Relaxed structures: Ni3Tc on amorphous ZrO2

The learned potential PET-MAD made the oxide and the electrode by melting and quenching. DFT then relaxed the atoms toward forces of 0.1 eV/Å.

A periodic stack of oxide and electrode (Ni77O84Tc26Zr42), relaxed in r2SCAN:
229
Lattice="10.5 0 0 0 10.5 0 0 0 25.6606" pbc="T T T"
Zr 3.257 2.645 0.08
Zr 0.991 6.088 0.302
Zr 9.322 9.404 0.688
Zr 9.946 2.425 0.769
O 7.974 7.651 0.804
Zr 6.682 1.123 0.985
O 0.41 4.321 1.044
O 0.166 0.441 1.228
O 3.462 0.405 1.222
O 5.098 2.754 1.191
O 0.153 7.808 1.247
O 4.95 8.146 1.326
O 7.842 2.873 1.371
O 7.606 9.911 1.746
Zr 6.604 4.47 1.831
O 4.752 5.633 1.877
O 2.414 2.597 1.991
O 2.023 6.092 2.202
O 2.503 8.728 2.311
Zr 1.834 0.162 2.415
Zr 6.968 8.019 2.456
O 10.194 2.63 2.826
O 7.49 5.958 2.89
Zr 3.799 7.207 2.89
O 5.808 0.907 2.951
Zr 1.236 4.12 3.042
Zr 4.259 2.406 3.207
Zr 0.785 7.612 3.278
O 5.891 3.73 3.618
O 10.419 5.717 3.6
O 8.681 8.098 3.605
O 0.459 9.622 3.623
O 2.845 0.897 4.019
O 3.09 4.01 3.975
O 5.479 7.758 3.98
O 8.432 0.73 4.061
O 2.481 7.35 4.506
Zr 8.756 6.182 4.62
Zr 9.471 2.408 4.761
Zr 6.502 0.659 4.887
O 0.836 3.314 4.947
O 8.443 4.193 4.897
Zr 9.472 9.656 5.069
O 4.858 1.998 5.198
O 10.326 7.659 5.491
Zr 6.336 3.933 5.627
O 7.426 9.359 5.579
O 10.291 0.89 5.842
O 6.952 6.072 5.822
Zr 3.279 0.422 5.949
O 5.003 9.874 5.883
O 7.395 2.158 5.954
Zr 2.605 3.878 5.999
O 4.481 4.67 6.039
Zr 5.928 7.886 6.112
O 1.49 5.483 6.348
O 2.01 9.506 6.47
Zr 2.04 7.44 6.563
O 4.114 7.358 6.808
O 2.782 2.058 7.006
Ni 9.786 8.237 7.385
Ni 7.763 9.809 7.493
Ni 9.987 0.445 7.626
Ni 6.585 1.822 7.75
Ni 4.424 5.491 7.74
Ni 5.391 10.203 7.847
Ni 6.907 5.549 7.859
Ni 0.976 5.083 8.111
Ni 1.232 9.589 8.308
Ni 1.456 1.845 8.373
Ni 7.718 7.618 8.389
Ni 5.09 7.614 8.715
Tc 4.053 1.771 8.845
Ni 5.55 3.754 8.834
Ni 9.283 5.815 8.884
Ni 7.903 3.61 9.037
Ni 8.363 1.081 9.13
Ni 2.91 3.997 9.114
Ni 0.695 7.311 9.096
Ni 2.755 6.27 9.268
Tc 10.246 3.176 9.451
Tc 9.247 9.16 9.544
Ni 2.983 8.512 9.571
Ni 6.732 9.324 9.68
Ni 2.418 0.343 10.05
Ni 0.048 0.756 10.041
Ni 4.595 10.132 10.052
Tc 6.197 1.646 10.173
Ni 4.727 5.5 10.168
Tc 7.067 6.274 10.294
Ni 0.85 5.117 10.448
Ni 1.878 2.579 10.672
Ni 0.958 9.087 10.695
Ni 4.31 3.245 10.908
Ni 9.07 4.76 10.991
Tc 8.734 2.342 11.246
Tc 6.68 3.961 11.249
Tc 9.752 7.168 11.153
Tc 5.122 7.764 11.165
Ni 7.926 0.115 11.285
Ni 1.989 7.086 11.349
Ni 2.894 4.983 11.631
Ni 7.603 8.237 11.74
Ni 3.142 9.313 11.827
Tc 4.057 1.133 12.07
Ni 5.842 9.938 12.059
Ni 9.762 9.648 12.183
Tc 1.241 0.62 12.305
Tc 0.211 3.278 12.444
Ni 7.898 5.84 12.661
Ni 6.846 1.65 12.831
Tc 5.165 5.94 12.753
Tc 2.769 3.023 12.953
Tc 0.385 5.708 13.001
Ni 5.249 3.383 13.116
Ni 1.314 8.415 13.141
Ni 8.164 3.599 13.436
Ni 9.346 1.329 13.502
Ni 4.534 8.487 13.525
Tc 9.322 7.714 13.607
Ni 7.685 9.893 13.616
Tc 2.809 6.406 13.68
Ni 6.868 7.435 13.983
Ni 5.291 0.441 14.142
Tc 2.8 10.384 14.121
Ni 1.125 1.778 14.425
Tc 10.451 9.819 14.64
Ni 6.583 5.015 14.674
Ni 1.789 4.353 14.775
Ni 4.199 4.58 14.84
Ni 10.101 3.573 14.923
Ni 8.884 5.619 14.929
Ni 6.041 2.544 15.089
Ni 0.699 7.081 15.09
Tc 3.556 2.127 15.181
Ni 4.8 6.833 15.212
Ni 6.001 9.049 15.351
Tc 2.792 8.386 15.601
Ni 8.285 8.843 15.615
Ni 7.458 0.649 15.726
Ni 8.085 3.137 15.967
Tc 9.849 1.379 16.089
Ni 2.557 5.972 16.27
Tc 1.6 0.122 16.448
Ni 6.849 6.928 16.439
Tc 4.554 0.087 16.471
Ni 1.359 2.878 16.598
Ni 0.256 5.24 16.567
Ni 9.358 7.232 16.75
Ni 3.571 3.787 16.946
Ni 6.107 4.158 16.883
Ni 4.836 8.202 17.204
Ni 8.331 5.186 17.264
Ni 4.639 5.896 17.325
Tc 1.04 8.062 17.302
Ni 9.735 9.72 17.271
Tc 5.869 1.553 17.51
Ni 7.014 9.408 17.565
Ni 9.816 3.333 17.748
Ni 3.042 1.604 17.806
Ni 8.338 1.204 17.951
Ni 3.013 9.437 18.125
Ni 0.438 1.225 18.3
O 6.469 3.45 18.703
O 4.487 5.465 19.143
O 8.192 5.616 19.216
Zr 6.371 6.649 19.301
O 0.99 7.551 19.345
O 6.861 8.636 19.364
O 5.51 1.04 19.494
Zr 10.306 5.861 19.456
O 3.218 2.297 19.583
O 1.741 5.13 19.645
O 10.106 3.724 19.697
O 8.165 1.595 19.814
Zr 4.867 3.504 19.939
Zr 3.028 6.822 19.913
Zr 0.594 9.603 19.908
Zr 8.055 3.592 20.099
O 2.79 9.093 20.081
O 1.034 1.077 20.198
Zr 3.738 0.37 20.325
Zr 7.111 10.449 20.318
Zr 1.549 3.197 20.482
O 9.145 9.5 20.517
O 4.985 7.33 20.718
O 6.378 4.813 20.93
O 3.386 4.131 21.285
O 9.932 5.955 21.435
O 5.333 10.101 21.643
O 5.633 2.524 21.655
O 2.706 6.744 21.913
O 3.05 1.105 22.095
O 8.515 3.329 22.105
O 0.719 9.006 22.11
O 7.673 0.343 22.37
O 1.086 3.653 22.434
Zr 5.398 8.078 22.52
Zr 9.155 9.398 22.541
O 7.447 8.101 22.616
Zr 6.133 4.22 22.927
Zr 2.85 4.781 23.085
O 10.123 0.67 23.178
Zr 5.075 1.227 23.233
Zr 9.81 4.891 23.154
O 7.732 5.416 23.286
O 4.764 5.752 23.335
Zr 1.958 7.979 23.368
O 3.772 8.961 23.367
Zr 1.61 0.825 23.6
Zr 8.492 1.874 23.559
O 4.177 3.204 23.759
O 1.245 6.005 23.825
O 6.589 2.446 24.083
O 3.533 0.946 24.53
O 9.213 8.703 24.479
O 9.519 3.289 24.559
Zr 7.78 7.012 24.567
O 5.742 7.726 24.573
O 1.703 9.649 24.668
O 9.608 6.048 24.886
O 5.717 0.089 25.13
O 1.35 2.158 25.091
O 2.877 7.428 25.306
O 2.991 4.752 25.361
O 8.55 0.899 25.509
Zr 3.897 9.46 25.547
O 6.504 5.356 25.611
Zr 4.636 6.241 25.564

A periodic stack of oxide and electrode (Ni77O84Tc26Zr42), relaxed in r2SCAN:
229
Lattice="10.5 0 0 0 10.5 0 0 0 25.9418" pbc="T T T"
Zr 1.999 3.429 0.272
O 3.014 1.604 0.404
Zr 6.987 6.054 0.354
Zr 9.408 3.801 0.632
Zr 7.301 1.311 0.709
O 0.651 5.046 0.961
O 3.103 6.81 1.197
O 0.307 2.473 1.345
Zr 9.202 9.127 1.332
O 0.255 7.606 1.371
Zr 2.135 8.829 1.606
O 8.747 5.569 1.728
O 7.896 3.172 1.798
O 3.378 3.806 1.814
O 0.486 10.066 1.946
O 6.027 5.497 2.15
O 8.478 0.517 2.228
O 5.845 1.653 2.192
O 3.579 10.143 2.349
Zr 3.841 1.731 2.396
O 8.087 8.165 2.603
Zr 3.916 5.679 2.692
Zr 0.161 6.089 2.832
Zr 10.457 1.249 3.007
O 1.932 1.629 3.292
Zr 7.556 4.668 3.279
O 2.352 8.207 3.508
O 1.942 5.503 3.646
O 6.064 9.924 3.62
O 4.817 7.285 3.723
Zr 7.049 1.25 3.999
O 8.958 2.293 4.089
Zr 4.221 9.222 4.106
O 9.483 4.982 4.151
O 6.493 3.318 4.283
O 4.198 1.49 4.43
O 10.399 7.462 4.363
Zr 7.316 8.53 4.394
O 4.251 4.775 4.665
O 7.235 6.336 4.749
O 8.314 10.262 4.789
O 0.326 0.506 5.015
O 1.024 3.261 5.114
Zr 2.252 1.283 5.334
Zr 1.588 7.99 5.478
O 2.83 9.77 5.484
Zr 2.307 4.755 5.623
Zr 5.291 6.394 5.719
Zr 9.675 3.08 5.792
O 5.591 8.483 5.805
O 6.372 1.338 5.931
Zr 5.209 2.982 5.881
Zr 9.218 6.319 5.899
O 3.18 6.772 5.981
O 8.55 8.228 6.111
O 3.189 2.997 6.292
O 0.714 5.981 6.322
O 8.51 4.517 6.496
Zr 9.479 10.113 6.492
O 8.975 1.561 6.913
O 5.72 4.678 6.937
O 0.584 8.915 6.937
Ni 2.361 2.145 7.797
Ni 5.933 1.246 7.862
Ni 3.67 6.765 7.864
Ni 7.979 8.023 7.893
Tc 5.451 8.708 7.938
Ni 0.011 1.767 8.073
Ni 3.849 0.355 8.287
Ni 0.452 5.731 8.284
Ni 6.119 6.229 8.282
Ni 8.343 4.826 8.354
Ni 8.139 2.125 8.574
Ni 1.406 10.466 8.612
Tc 6.262 3.65 8.791
Ni 0.651 8.159 8.835
Ni 2.183 4.223 8.934
Ni 7.423 10.211 8.932
Ni 3.038 8.789 8.963
Ni 10.026 3.645 9.388
Ni 4.059 2.506 9.49
Ni 4.249 5.096 9.639
Ni 9.098 6.707 9.56
Ni 2.27 6.608 9.723
Tc 6.884 8.003 9.891
Tc 1.418 2.049 9.977
Ni 4.589 7.344 10.007
Ni 9.284 9.09 9.962
Ni 5.177 9.866 10.138
Ni 9.441 1.044 10.267
Tc 6.372 1.477 10.328
Ni 7.086 5.587 10.389
Ni 2.971 0.249 10.477
Ni 0.805 5.07 10.637
Ni 8.086 3.248 10.79
Tc 5.605 3.749 11.175
Tc 0.205 7.414 11.199
Ni 0.732 9.972 11.16
Ni 2.914 8.443 11.29
Tc 2.822 3.913 11.434
Ni 7.559 9.921 11.353
Ni 9.195 5.287 11.53
Ni 10.405 2.969 11.677
Tc 4.081 1.87 11.948
Ni 7.874 7.353 12.036
Tc 4.878 5.985 12.107
Ni 2.302 6.336 12.12
Ni 5.409 8.407 12.085
Ni 1.648 1.412 12.306
Ni 5.713 0.212 12.511
Tc 9.237 0.938 12.68
Ni 6.96 2.302 12.828
Tc 7.004 5.131 12.882
Tc 9.555 8.99 12.867
Tc 3.22 10.126 12.981
Ni 1.391 8.389 13.109
Tc 0.843 4.679 13.19
Ni 8.951 3.853 13.436
Ni 4.993 3.696 13.55
Ni 9.643 6.424 13.563
Ni 7.197 9.184 13.55
Ni 3.758 7.608 13.707
Ni 2.727 2.895 13.829
Ni 3.288 5.215 13.97
Ni 0.797 0.001 14.075
Ni 6.163 7.207 14.124
Tc 0.425 2.423 14.214
Ni 4.574 1.474 14.296
Ni 1.584 6.675 14.631
Ni 6.692 0.634 14.672
Ni 8.521 1.992 14.721
Ni 4.938 9.561 14.657
Ni 8.339 7.744 15.053
Ni 8.795 10.115 15.071
Ni 7.858 5.338 15.206
Ni 5.322 5.394 15.323
Tc 2.506 9.009 15.31
Tc 6.455 3.119 15.439
Ni 0.083 8.591 15.373
Ni 1.596 4.393 15.518
Tc 2.674 0.946 15.69
Ni 3.916 3.386 15.832
Tc 9.675 3.769 15.934
Tc 10.19 6.209 15.991
Ni 4.687 7.676 16.051
Ni 10.207 1.05 16.195
Ni 6.86 9.29 16.271
Ni 5.221 0.85 16.508
Tc 3.16 5.923 16.524
Ni 6.777 6.806 16.711
Tc 7.676 1.399 16.887
Ni 1.245 2.55 16.928
Tc 1.599 7.486 17.219
Ni 3.777 9.647 17.194
Ni 1.212 9.972 17.188
Tc 6.515 4.471 17.342
Ni 8.898 7.738 17.37
Ni 9.144 10.012 17.57
Ni 8.673 5.287 17.663
Ni 0.656 4.849 17.794
Ni 4.93 2.65 17.855
Ni 2.898 3.92 17.865
Ni 2.852 1.256 18.118
Tc 9.166 2.637 18.054
Ni 0.336 1.058 18.627
O 4.864 9.173 18.641
O 8.655 8.841 19.038
O 5.89 3.736 19.125
O 1.829 7.931 19.223
Zr 6.68 9.358 19.438
O 1.43 4.496 19.632
Zr 0.044 8.848 19.869
Zr 3.309 9.476 19.893
O 8.793 3.104 19.974
Zr 2.762 6.085 19.99
O 2.844 1.034 20.215
Zr 9.943 4.892 20.168
Zr 3.679 3.029 20.258
O 10.45 0.48 20.382
O 10.037 6.914 20.441
O 7.236 0.42 20.556
O 3.919 7.604 20.702
Zr 7.011 3.635 20.825
O 6.704 7.936 20.838
O 4.046 4.882 20.89
O 7.985 5.436 20.885
O 4.889 9.902 21.205
O 5.286 2.467 21.354
O 1.633 9.346 21.406
Zr 8.921 0.471 21.8
O 9.54 8.954 21.832
Zr 1.547 1.056 21.937
O 2.276 2.996 21.931
O 1.724 6.152 21.851
Zr 8.383 7.177 21.904
O 10.19 4.182 22.161
O 7.771 2.17 22.268
Zr 5.063 7.919 22.335
Zr 5.914 0.751 22.383
O 10.273 1.523 22.864
O 6.944 4.291 22.943
Zr 1.15 7.947 22.941
Zr 1.522 4.543 23.112
O 7.561 10.309 23.232
O 9.874 6.67 23.298
O 6.975 7.576 23.329
O 3.138 8.136 23.364
O 2.61 0.546 23.488
Zr 8.863 3.394 23.539
O 4.623 6.108 23.527
O 5.188 9.584 23.674
Zr 5.143 4.075 23.843
O 5.132 1.892 23.966
O 3.048 3.926 24.544
O 1.716 6.229 24.527
O 0.357 3.686 24.705
O 0.462 8.495 24.751
Zr 6.945 9.079 24.82
Zr 3.922 0.351 24.953
O 8.646 5.104 25.111
Zr 3.618 7.131 25.073
O 8.393 2.436 25.279
Zr 10.272 6.664 25.334
O 5.87 4.559 25.54
O 5.665 7.488 25.743
O 8.382 7.671 25.828
O 3.183 9.078 25.807
O 8.36 10.21 25.806
O 5.847 0.08 25.904

A periodic stack of oxide and electrode (Ni77O84Tc26Zr42), relaxed in r2SCAN:
229
Lattice="10.5 0 0 0 10.5 0 0 0 26.0114" pbc="T T T"
Zr 3.738 3.947 0.134
O 5.502 5.133 0.086
Zr 7.446 1.979 0.222
O 9.286 3.162 0.183
O 1.573 8.097 0.388
O 0.706 0.623 0.707
O 8.537 0.392 0.844
O 9.493 8.643 0.762
O 2.716 5.472 0.999
O 6.029 0.078 1.111
O 7.891 5.677 1.171
O 3.327 10.22 1.318
Zr 5.824 6.598 1.456
O 1.079 3.211 1.572
O 0.009 5.75 1.558
O 4.45 8.027 1.736
O 7.171 8.176 1.888
O 7.27 2.973 1.973
Zr 2.327 1.518 2.062
O 3.787 3.334 2.197
Zr 9.408 3.852 2.198
Zr 2.318 8.494 2.225
Zr 9.036 7.096 2.382
Zr 9.86 10.404 2.36
Zr 2.076 4.681 2.907
Zr 5.211 9.68 2.929
O 9.724 1.904 3.018
O 1.463 10.37 3.001
Zr 5.632 2.471 3.131
O 0.069 8.392 3.076
O 2.292 6.723 3.245
O 5.733 5.977 3.287
O 4.053 0.965 3.382
O 8.567 5.281 3.442
O 6.506 0.701 3.715
O 0.26 4.271 3.88
O 1.914 2.232 4.019
O 3.545 9.023 3.97
O 8.885 10.027 4.106
O 6.04 3.464 4.634
O 8.594 7.365 4.608
O 6.184 8.778 4.608
Zr 2.506 0.228 4.917
O 2.839 4.844 4.884
Zr 6.456 6.725 4.945
Zr 0.034 2.334 4.972
Zr 9.494 5.379 5.28
Zr 2.734 6.976 5.258
Zr 10.199 8.731 5.288
O 0.459 0.432 5.439
O 0.501 6.703 5.408
Zr 7.314 10.261 5.375
O 8.788 3.288 5.486
O 1.765 8.855 5.595
O 4.697 6.888 5.862
O 7.513 5.484 6.232
O 3.091 1.558 6.345
O 6.643 1.317 6.445
Zr 6.923 3.358 6.484
Zr 3.001 3.586 6.518
O 0.774 3.513 6.552
O 8.764 9.432 6.661
O 4.976 3.899 6.877
Ni 2.269 8.883 7.45
Ni 4.357 7.541 7.647
Ni 2.245 6.306 7.817
Ni 8.523 5.771 7.902
Ni 2.434 0.836 8.013
Ni 0.309 4.913 8.032
Ni 8.66 8.119 8.135
Ni 9.135 0.229 8.31
Ni 6.34 1.055 8.315
Ni 0.438 2.434 8.275
Ni 0.452 7.687 8.502
Ni 4.354 9.904 8.479
Ni 5.221 4.04 8.721
Ni 6.247 6.399 8.653
Ni 8.361 2.566 8.906
Ni 2.379 3.886 9.047
Ni 6.828 9.266 9.001
Ni 0.899 9.992 9.227
Ni 4.115 1.811 9.346
Ni 3.916 5.821 9.367
Tc 2.725 8.063 9.632
Ni 7.51 4.584 9.685
Ni 9.626 6.478 9.893
Tc 5.073 8.066 10.028
Ni 1.495 5.855 10.06
Ni 6.188 2.575 10.241
Ni 7.681 0.668 10.257
Tc 9.973 1.403 10.324
Tc 10.048 3.971 10.284
Ni 9.229 9.261 10.27
Tc 1.865 1.839 10.389
Ni 5.391 0.15 10.486
Ni 7.478 7.273 10.456
Ni 3.982 3.738 10.778
Tc 3.054 10.198 10.784
Ni 5.742 5.533 10.947
Ni 0.778 8.003 11.016
Ni 8.168 2.818 11.598
Ni 0.69 10.242 11.647
Ni 1.704 3.98 11.654
Ni 3.363 5.953 11.709
Tc 8.425 5.404 11.813
Tc 7.087 9.302 11.826
Ni 3.916 1.686 12.212
Ni 9.123 7.848 12.177
Ni 6.474 1.201 12.291
Tc 0.459 5.933 12.289
Ni 5.264 7.637 12.257
Ni 8.848 0.522 12.419
Ni 5.781 3.461 12.39
Ni 2.953 8.191 12.411
Ni 4.758 9.949 12.805
Tc 1.239 1.877 12.853
Ni 9.906 3.718 12.964
Ni 3.578 3.935 13.084
Ni 5.369 5.67 13.339
Ni 2.481 10.324 13.386
Ni 7.17 7.269 13.594
Tc 0.82 8.064 13.576
Tc 7.472 4.377 13.818
Ni 10.412 10.226 13.879
Ni 9.243 6.199 14.052
Ni 7.824 1.894 14.213
Ni 1.364 4.146 14.174
Tc 3.028 6.093 14.193
Tc 6.915 9.98 14.176
Ni 5.413 1.853 14.297
Ni 10.061 2.01 14.632
Ni 5.06 8.171 14.579
Ni 8.981 8.48 14.554
Tc 2.942 2.201 14.738
Ni 4.85 4.175 15.049
Tc 2.683 8.503 15.276
Tc 0.868 6.298 15.374
Tc 9.567 4.296 15.523
Tc 4.282 10.499 15.514
Tc 1.374 0.484 15.561
Tc 6.738 5.901 15.753
Ni 6.885 3.311 15.923
Tc 8.939 10.473 15.932
Ni 2.747 4.457 16.195
Tc 4.357 6.393 16.205
Tc 7.023 8.554 16.24
Ni 0.293 8.674 16.22
Ni 6.617 0.874 16.323
Ni 0.91 2.923 16.317
Tc 8.919 6.748 16.539
Ni 4.773 2.439 16.604
Ni 8.861 2.316 16.715
Ni 4.608 8.553 17.141
Ni 2.701 1.711 17.248
Ni 2.212 7.128 17.352
Tc 2.389 9.778 17.403
Ni 8.069 4.64 17.5
Ni 0.406 5.159 17.454
Ni 0.165 0.96 17.626
Ni 5.341 4.555 17.579
Ni 4.826 0.466 17.921
Ni 8.922 8.762 17.915
Ni 6.846 2.465 18.104
Ni 8.182 0.514 18.157
Ni 6.926 6.767 18.21
Ni 6.545 9.268 18.458
O 1.586 6.003 18.85
O 10.46 1.769 19.431
O 4.506 4.05 19.388
O 2.033 9.46 19.435
O 9.869 8.223 19.558
O 4.429 0.734 19.767
O 7.207 3.099 19.843
Zr 4.08 9.153 19.798
Zr 0.199 10.193 19.842
Zr 3.29 5.507 19.943
Zr 0.17 6.458 20.279
O 4.406 7.138 20.279
Zr 5.283 2.423 20.4
O 9.76 4.595 20.478
O 7.038 6.247 20.496
Zr 7.915 8.365 20.604
O 6.054 9.25 20.581
Zr 0.315 2.803 21.065
O 1.744 4.36 21.091
Zr 7.863 4.366 21.203
O 1.031 0.736 21.44
O 1.667 7.231 21.399
O 8.999 10.037 21.386
O 9.302 7.051 21.728
O 3.801 2.379 21.919
O 3.971 5.318 21.915
O 3.525 9.68 21.88
O 6.075 3.763 22.028
O 6.448 1.069 22.123
O 9.046 2.605 22.112
Zr 5.648 6.413 22.078
O 7.071 8.247 22.586
Zr 2.572 0.934 22.695
Zr 5.485 9.636 22.823
Zr 8.568 0.766 22.952
Zr 2.569 4.377 23.067
O 4.504 7.742 23.071
Zr 2.404 8.016 23.064
O 1.389 2.623 23.174
O 7.382 5.678 23.153
Zr 5.658 2.462 23.576
Zr 8.825 7.372 23.635
O 4.398 0.758 23.796
O 2.422 6.245 24.037
O 4.147 3.773 24.14
O 0.409 7.827 24.097
O 2.026 9.884 24.092
O 10.153 1.002 24.328
O 8.837 9.357 24.295
O 7.154 0.747 24.51
O 7.249 3.309 24.572
O 9.588 5.758 24.803
O 5.535 9.286 24.93
O 1.602 4.225 25.089
O 7.356 7.305 25.242
Zr 7.645 5.172 25.263
Zr 0.225 9.591 25.256
Zr 0.652 2.432 25.492
Zr 0.997 6.2 25.693
Zr 4.465 0.322 25.817
O 5.329 2.234 25.917
O 2.77 1.978 25.952
Zr 7.421 9.252 25.993

A periodic stack of oxide and electrode (Ni77O84Tc26Zr42), relaxed in r2SCAN:
229
Lattice="10.5 0 0 0 10.5 0 0 0 25.7199" pbc="T T T"
O 5.902 4.06 0.02
Zr 7.509 5.488 0.043
O 8.504 3.211 0.113
Zr 7.006 8.892 0.094
O 7.83 0.281 0.174
Zr 6.539 2.031 0.34
Zr 3.962 6.048 0.368
O 1.924 6.272 0.536
O 10.221 1.478 1.089
O 8.087 7.457 1.167
O 3.719 8.027 1.165
O 0.425 3.982 1.262
O 10.253 9.273 1.341
O 2.383 0.032 1.499
O 3.264 4.446 1.715
O 5 1.694 1.759
O 5.997 9.235 1.876
O 7.887 4.781 2.019
O 0.02 6.769 1.988
O 5.336 6.247 2.051
Zr 9.147 3.076 2.198
O 7.424 1.992 2.254
Zr 1.39 5.328 2.403
Zr 0.714 0.311 2.5
Zr 3.731 2.772 2.888
Zr 4.548 7.963 2.975
Zr 9.226 8.026 2.978
Zr 6.389 0.36 3.132
O 8.177 9.83 3.3
O 2.015 1.79 3.437
Zr 6.574 5.335 3.401
O 9.882 1.68 3.641
O 10.205 4.288 3.677
O 2.689 7.226 3.656
O 5.054 4.037 3.971
O 0.193 9.431 4.006
O 7.792 6.822 4.091
O 5.038 9.561 4.136
O 2.373 4.222 4.248
O 4.756 1.592 4.434
O 5.257 6.657 4.732
O 10.284 6.927 4.679
Zr 0.74 2.816 4.811
O 7.568 4.126 4.849
O 7.295 1.165 4.951
Zr 9.08 0.202 5.119
Zr 1.473 8.015 5.216
Zr 3.753 5.326 5.37
Zr 9.202 5.354 5.452
Zr 6.036 2.792 5.587
O 8.35 8.89 5.738
O 2.567 9.663 5.695
Zr 4.38 0.01 5.909
Zr 6.809 7.643 5.948
O 0.22 1.211 5.952
O 2.24 6.35 6.092
O 10.454 4.042 6.265
O 5.489 9.025 6.549
O 4.75 4.124 6.597
O 7.836 6.089 6.814
O 5.373 1.467 6.959
Ni 8.768 9.071 7.538
Ni 0.02 0.254 7.608
Ni 2.476 9.672 7.705
Ni 2.514 7.131 7.776
Ni 10.094 3.69 8.106
Ni 8.289 1.004 8.202
Ni 1.472 1.904 8.17
Ni 4.912 8.508 8.246
Ni 0.469 8.434 8.352
Ni 6.906 7.045 8.487
Ni 4.757 3.801 8.565
Ni 8.458 5.349 8.634
Ni 5.914 1.151 8.762
Ni 4.678 6.354 8.891
Tc 0.447 6.004 9.086
Ni 7.576 3.155 9.27
Ni 2.804 5.307 9.307
Tc 7.09 9.432 9.275
Ni 3.334 1.95 9.457
Ni 8.989 7.517 9.565
Ni 9.46 9.905 9.592
Ni 4.038 10.14 9.561
Tc 9.943 1.933 9.807
Ni 1.369 3.595 9.796
Tc 1.536 10.385 9.823
Tc 2.609 8.053 9.885
Tc 9.649 4.333 10.55
Tc 5.761 4.937 10.528
Ni 7.75 1.111 10.581
Ni 5.492 2.457 10.632
Tc 5.908 7.739 10.641
Tc 0.393 8.345 10.929
Ni 5.806 10.249 11.098
Tc 3.377 3.8 11.182
Tc 1.325 5.779 11.309
Tc 7.789 6.051 11.264
Ni 3.806 6.396 11.339
Ni 1.498 1.808 11.371
Ni 3.69 0.806 11.538
Ni 8.194 8.742 11.501
Ni 10.073 0.253 11.649
Ni 7.498 3.463 11.7
Ni 3.98 8.788 11.919
Ni 9.524 2.329 12.417
Tc 1.823 10.07 12.495
Ni 1.057 3.688 12.617
Ni 9.927 6.855 12.585
Ni 7.819 0.198 12.739
Tc 5.66 1.35 12.844
Ni 5.28 3.752 12.795
Ni 5.579 6.296 12.901
Ni 9.291 4.616 12.974
Ni 6.061 8.831 13.159
Ni 3.265 2.407 13.313
Tc 3.117 5.057 13.343
Tc 1.865 7.676 13.258
Ni 10.015 9.093 13.276
Tc 7.818 7.114 13.57
Ni 1.034 1.524 13.766
Ni 7.115 4.754 13.846
Ni 7.604 2.416 13.93
Tc 3.969 10.19 14.005
Tc 0.759 5.551 14.158
Tc 4.025 7.529 14.3
Tc 9.434 0.724 14.411
Ni 8.066 9.159 14.671
Ni 6.539 0.293 14.813
Ni 1.23 9.814 14.948
Tc 5.208 2.388 15.042
Ni 9.747 3.265 15.018
Ni 1.742 3.426 15.045
Ni 4.923 4.784 15.048
Ni 10.206 7.622 15.073
Ni 8.883 5.591 15.19
Ni 2.831 1.282 15.453
Ni 6.43 6.416 15.489
Ni 2.798 5.446 15.742
Ni 5.802 8.697 15.799
Ni 0.436 1.438 16.247
Tc 7.319 3.849 16.154
Tc 1.864 7.595 16.186
Tc 8.045 1.55 16.314
Ni 8.291 7.678 16.431
Tc 3.343 9.462 16.418
Ni 9.675 9.631 16.363
Ni 0.407 5.338 16.542
Ni 3.644 3.34 16.645
Ni 5.207 0.474 16.684
Ni 4.253 7.094 16.816
Ni 7.37 9.828 17.177
Ni 1.442 3.372 17.386
Ni 9.501 3.213 17.54
Ni 5.17 4.91 17.494
Ni 8.726 5.523 17.489
Ni 1.186 9.949 17.544
Ni 5.787 2.519 17.58
Ni 2.968 1.242 17.712
Ni 6.465 7.067 17.723
Ni 10.464 7.517 17.666
Ni 2.576 5.666 18.009
Ni 9.281 0.705 18.057
Ni 5.005 9.022 18.226
Ni 2.458 8.111 18.567
O 7.465 5.768 18.828
O 0.335 3.417 19.086
O 0.228 0.248 19.29
O 2.668 1.661 19.53
O 5.978 2.239 19.507
Zr 0.532 5.402 19.465
O 5.851 7.646 19.481
O 5.259 4.695 19.561
O 9.746 7.095 19.609
Zr 7.064 0.424 19.71
Zr 7.274 3.911 19.74
O 5.241 10.197 19.723
O 2.647 5.081 19.89
Zr 0.03 8.912 20.103
Zr 4.312 6.442 20.193
Zr 4.003 3.1 20.299
Zr 0.59 1.897 20.426
Zr 7.637 7.069 20.419
Zr 3.359 10.324 20.439
O 2.046 8.685 20.542
O 8.291 9.167 20.516
O 8.87 2.025 20.628
O 8.409 5.093 21.022
O 0.48 5.475 21.548
O 4.168 1.446 21.638
O 1.855 3.134 21.592
O 1.608 0.556 21.722
O 6.578 3.346 21.743
O 5.852 6.548 21.663
O 6.967 0.433 21.888
O 4.077 4.287 21.957
O 3.222 6.912 22.012
O 10.467 8.947 22.146
O 4.259 9.261 22.121
O 8.346 7.294 22.381
Zr 8.13 2.22 22.536
Zr 2.226 5.158 22.572
Zr 8.385 9.352 22.666
Zr 9.315 5.604 22.853
Zr 1.97 8.615 22.895
Zr 5.19 0.419 23.237
Zr 2.371 1.92 23.231
O 9.576 3.508 23.215
Zr 5.057 7.47 23.272
O 9.116 0.601 23.439
Zr 5.517 3.938 23.481
O 6.481 9.052 23.627
O 0.998 6.823 23.656
O 3.036 0.029 23.83
O 7.332 5.036 23.77
O 6.64 2.023 23.979
O 4.208 2.352 24.02
O 1.729 3.92 24.117
O 4.203 5.514 24.115
O 3.444 8.012 24.398
O 0.792 1.519 24.517
O 8.977 8.705 24.689
O 1.129 9.165 24.883
O 9.518 5.723 25.027
Zr 0.023 3.296 25.097
O 5.995 7.021 25.229
Zr 9.92 0.022 25.297
O 5.187 10.468 25.313
Zr 0.206 7.378 25.643
Zr 3.297 9.685 25.7
